Relaxed point defects in KBa7Hf8N16 (Amm2)

Each is one defect in a periodic cell, named by the atoms that it adds and removes. Nearby atoms may have rearranged, and its site needn't be the most stable one. Unless it was free, the lattice is the bulk crystal's, which may come from another functional.

One N vacancy (Ba21Hf24K3N47), relaxed in r2SCAN:
95
Lattice="0 8.2244 -8.4477 0 -16.4489 0 -12.3686 0 0" pbc="T T T"
Ba -6.163 -1.969 -7.265
Ba -2.083 -1.969 -7.265
Ba -10.307 -1.938 -7.287
Ba -6.189 1.951 -7.257
Ba -2.057 1.951 -7.257
Ba -10.307 -6.125 -7.216
Ba -6.182 -6.125 -7.162
Ba -2.064 -6.125 -7.162
Ba -10.307 1.991 -7.11
Ba -10.307 6.161 -7.146
Ba -6.15 6.17 -7.111
Ba -2.096 6.17 -7.111
N -8.226 -8.232 -6.928
N -4.123 -8.207 -6.9
N -0.02 -8.232 -6.928
N -12.36 -4.085 -6.93
N -8.255 -4.085 -6.93
N -4.123 -4.099 -6.91
N -12.333 4.067 -6.932
N -8.281 4.067 -6.932
N -4.123 4.097 -6.934
N -12.332 0.032 -6.849
N -8.282 0.032 -6.849
N -4.123 -0.019 -6.85
Hf -8.243 -4.079 -4.957
Hf -0.003 -4.079 -4.957
Hf -4.123 4.085 -4.954
Hf -8.226 -8.237 -4.948
Hf -4.123 -8.206 -4.912
Hf -0.02 -8.237 -4.948
Hf -4.123 -4.101 -4.933
Hf -12.365 -0.003 -4.886
Hf -8.25 -0.003 -4.886
Hf -4.123 -0.007 -4.891
Hf -8.245 4.095 -4.947
Hf 0 4.095 -4.947
N -8.246 -10.29 -4.25
N -4.123 -10.29 -4.261
N 0.001 -10.29 -4.25
N -12.327 -6.156 -4.257
N -8.287 -6.156 -4.257
N -10.307 -8.194 -4.248
N -6.19 -8.214 -4.215
N -2.055 -8.214 -4.215
N -4.123 -6.143 -4.16
N -10.307 -4.138 -4.197
N -6.199 -4.11 -4.245
N -2.047 -4.11 -4.245
N -12.364 -2.065 -4.16
N -8.251 -2.065 -4.16
N -6.187 -0.011 -4.167
N -2.058 -0.011 -4.167
N -4.123 2.047 -4.17
N -12.361 2.053 -4.172
N -8.253 2.053 -4.172
N -10.307 4.109 -4.221
N -6.186 4.103 -4.244
N -2.06 4.103 -4.244
N -4.123 -2.068 -4.145
N -10.307 -0.004 -4.148
Hf -10.307 -6.179 -3.646
Hf -10.307 -10.28 -3.497
Hf -6.175 -10.297 -3.493
Hf -2.071 -10.297 -3.493
Hf -6.202 -6.154 -3.477
Hf -2.044 -6.154 -3.477
Hf -10.307 -2.064 -3.46
Hf -6.184 -2.064 -3.477
Hf -2.061 -2.064 -3.477
Hf -10.307 2.06 -3.457
Hf -6.183 2.054 -3.477
Hf -2.062 2.054 -3.477
N -10.307 -14.417 -1.48
N -6.18 -14.435 -1.496
N -2.066 -14.435 -1.496
N -10.307 -10.385 -1.539
N -6.18 -10.441 -1.534
N -2.066 -10.441 -1.534
N -6.259 -6.002 -1.52
N -1.987 -6.002 -1.52
N -10.307 -2.084 -1.482
N -6.224 -2.095 -1.482
N -2.022 -2.095 -1.482
K -4.123 -8.23 -1.356
Ba -8.239 -12.282 -1.27
Ba -4.123 -12.294 -1.265
Ba -0.007 -12.282 -1.27
K -8.097 -8.344 -1.328
K -0.149 -8.344 -1.328
Ba -4.123 -4.187 -1.253
Ba -8.239 0.03 -1.25
Ba -4.123 0.019 -1.25
Ba -0.007 0.03 -1.25
Ba -8.121 -3.994 -1.229
Ba -0.125 -3.994 -1.229
